Relaxed structures from a DFT study of the gas-phase ligand exchange TiI4 + Al(N(CH3)2)3 → Ti(N(CH3)2)I3 + Al(N(CH3)2)2I

They can include metastable forms and fragments. Learned potentials proposed many of the starting structures.

A free molecule (2 C, 6 H, 3 I, 1 N and 1 Ti atoms, singlet), relaxed in ωB97X-D3(BJ):
13
pbc="F F F"
Ti 0.967 0.964 0.905
C -0.458 -1.578 0.201
H 0.013 -1.961 1.114
H -0.135 -2.196 -0.654
H -1.554 -1.663 0.302
N -0.083 -0.192 -0.013
C -0.652 0.42 -1.209
H -1.754 0.42 -1.151
H -0.322 1.466 -1.307
H -0.323 -0.122 -2.112
I 2.87 1.68 -0.617
I -0.455 2.951 1.593
I 1.885 -0.189 2.948

The products' complex (1 Al, 6 C, 18 H, 4 I, 3 N and 1 Ti atoms, singlet), relaxed in ωB97X-D3(BJ):
33
pbc="F F F"
Ti 2.066 -1.4 -0.246
I 3.195 -2.078 1.87
I 4.023 -0.56 -1.709
I 1.979 -3.606 -1.59
I 0.067 0.074 3.287
Al -0.214 0.175 0.809
C -0.417 -2.701 0.958
H -1.489 -2.613 1.201
H 0.151 -2.657 1.894
H -0.236 -3.672 0.471
N -0.017 -1.599 0.057
C -0.831 -1.696 -1.175
H -0.447 -1.028 -1.958
H -1.878 -1.425 -0.966
H -0.792 -2.72 -1.572
C -2.547 1.758 1.28
H -2.588 2.855 1.128
H -2.219 1.576 2.311
H -3.582 1.376 1.182
N -1.655 1.124 0.32
C -2.121 1.389 -1.027
H -3.146 1.001 -1.188
H -2.152 2.476 -1.242
H -1.48 0.929 -1.79
C 2.376 1.449 0.805
H 3.326 1.621 0.276
H 1.899 2.422 1.014
H 2.58 0.956 1.761
N 1.475 0.62 -0.025
C 1.216 1.348 -1.286
H 2.165 1.677 -1.734
H 0.714 0.704 -2.021
H 0.578 2.226 -1.099
